Relaxed crystal structures

Cs2NaInF6 (Fm-3m), relaxed in PBE:
{"group": "Fm-3m", "cell": {"a": 9.076}, "sites": [["Cs", "8c", 0.25, 0.25, 0.25], ["Na", "4a", 0, 0, 0], ["In", "4b", 0.5, 0.5, 0.5], ["F", "24e", 0.2662, 0, 0]]}

CsAlF4 (P-62m), relaxed in PBE:
{"group": "P-62m", "cell": {"a": 9.669, "c": 3.775}, "sites": [["Cs", "3g", 0.5675, 0, 0.5], ["Al", "3f", 0.2157, 0, 0], ["F", "3f", 0.8463, 0, 0], ["F", "3g", 0.2083, 0, 0.5], ["F", "6j", 0.4181, 0.1558, 0]]}

CsBF4 (F-43m), relaxed in PBE:
{"group": "F-43m", "cell": {"a": 7.888}, "sites": [["Cs", "4b", 0.5, 0.5, 0.5], ["B", "4a", 0, 0, 0], ["F", "16e", 0.1036, 0.1036, 0.1036]]}

CsMgAlF6 (Imma), relaxed in PBE:
{"group": "Imma", "cell": {"a": 7.305, "b": 7.156, "c": 10.221}, "sites": [["Cs", "4e", 0, 0.25, 0.6239], ["Al", "4a", 0, 0, 0], ["Mg", "4c", 0.25, 0.25, 0.25], ["F", "4e", 0, 0.25, 0.9477], ["F", "4e", 0, 0.25, 0.3254], ["F", "16j", 0.1764, 0.0471, 0.1206]]}

CsCaAlF6 (F-43m), relaxed in PBE:
{"group": "F-43m", "cell": {"a": 8.403}, "sites": [["Cs", "4c", 0.25, 0.25, 0.25], ["Al", "4a", 0, 0, 0], ["Ca", "4b", 0.5, 0.5, 0.5], ["F", "24f", 0.2213, 0, 0]]}

CsB2F7 (C2), relaxed in PBE:
{"group": "C2", "cell": {"a": 8.345, "b": 7.661, "c": 5.64, "beta": 84.97}, "sites": [["Cs", "2b", 0, 0.474, 0.5], ["B", "4c", 0.1325, -0.02, 0.1437], ["F", "2a", 0, 0.0698, 0], ["F", "4c", 0.2647, -0.0423, 0.9824], ["F", "4c", 0.1586, 0.1015, 0.3178], ["F", "4c", 0.0667, 0.8269, 0.2323]]}

CsB2F7 (P1), relaxed in PBE:
{"group": "P1", "cell": {"a": 5.675, "b": 5.654, "c": 5.639, "alpha": 86.57, "beta": 85.98, "gamma": 85.07}, "sites": [["Cs", "1a", 0.541, 0.489, 0.515], ["B", "1a", 0.1651, 0.126, 0.1568], ["B", "1a", 0.9007, 0.8593, 0.8705], ["F", "1a", 0.9369, 0.0747, 0.027], ["F", "1a", 0.3115, 0.2325, 0.9853], ["F", "1a", 0.7873, 0.6985, 0.0219], ["F", "1a", 0.0745, 0.2786, 0.3297], ["F", "1a", 0.7586, 0.9605, 0.6957], ["F", "1a", 0.2579, 0.9103, 0.2478], ["F", "1a", 0.1222, 0.7754, 0.7842]]}

CsSiF5 (Cmc21), relaxed in PBE:
{"group": "Cmc2_1", "cell": {"a": 6.108, "b": 14.836, "c": 5.85}, "sites": [["Cs", "4a", 0, 0.6252, 0.785], ["Si", "4a", 0, 0.0976, 0.2952], ["F", "4a", 0, 0.9947, 0.4153], ["F", "4a", 0, 0.1609, 0.5235], ["F", "4a", 0, 0.1777, 0.0951], ["F", "8b", 0.2681, 0.0844, 0.253]]}

CsB2F7 (P-421m), relaxed in PBE:
{"group": "P-42_1m", "cell": {"a": 8.457, "c": 5.086}, "sites": [["Cs", "2a", 0, 0, 0], ["B", "4e", 0.1231, 0.6231, 0.5907], ["F", "2c", 0, 0.5, 0.7073], ["F", "4e", 0.1871, 0.6871, 0.8173], ["F", "8f", 0.2295, 0.5358, 0.4473]]}

CsBe2F5 (P321), relaxed in PBE:
{"group": "P321", "cell": {"a": 4.848, "c": 6.779}, "sites": [["Cs", "1b", 0, 0, 0.5], ["Be", "2d", "1/3", "2/3", 0.0853], ["F", "2d", "1/3", "2/3", 0.3082], ["F", "3e", 0.4013, 0, 0]]}
